Relaxed crystal structures

ScAlCO (P3m1), relaxed in r2SCAN:
{"group": "P3m1", "cell": {"a": 3.233, "c": 5.127}, "sites": [["Sc", "1b", "1/3", "2/3", 0], ["C", "1c", "2/3", "1/3", 0.2711], ["Al", "1a", 0, 0, 0.4306], ["O", "1a", 0, 0, 0.7811]]}

ZnScON (P3m1), relaxed in r2SCAN:
{"group": "P3m1", "cell": {"a": 3.202, "c": 5.195}, "sites": [["Sc", "1b", "1/3", "2/3", 0], ["N", "1c", "2/3", "1/3", 0.2439], ["Zn", "1a", 0, 0, 0.4266], ["O", "1a", 0, 0, 0.7993]]}

ScAlCO (R-3m), relaxed in r2SCAN:
{"group": "R-3m", "cell": {"a": 3.22, "c": 31.522}, "sites": [["C", "3a", 0, 0, 0], ["C", "3b", 0, 0, 0.5], ["Sc", "6c", 0, 0, 0.3736], ["O", "6c", 0, 0, 0.2519], ["Al", "6c", 0, 0, 0.198]]}
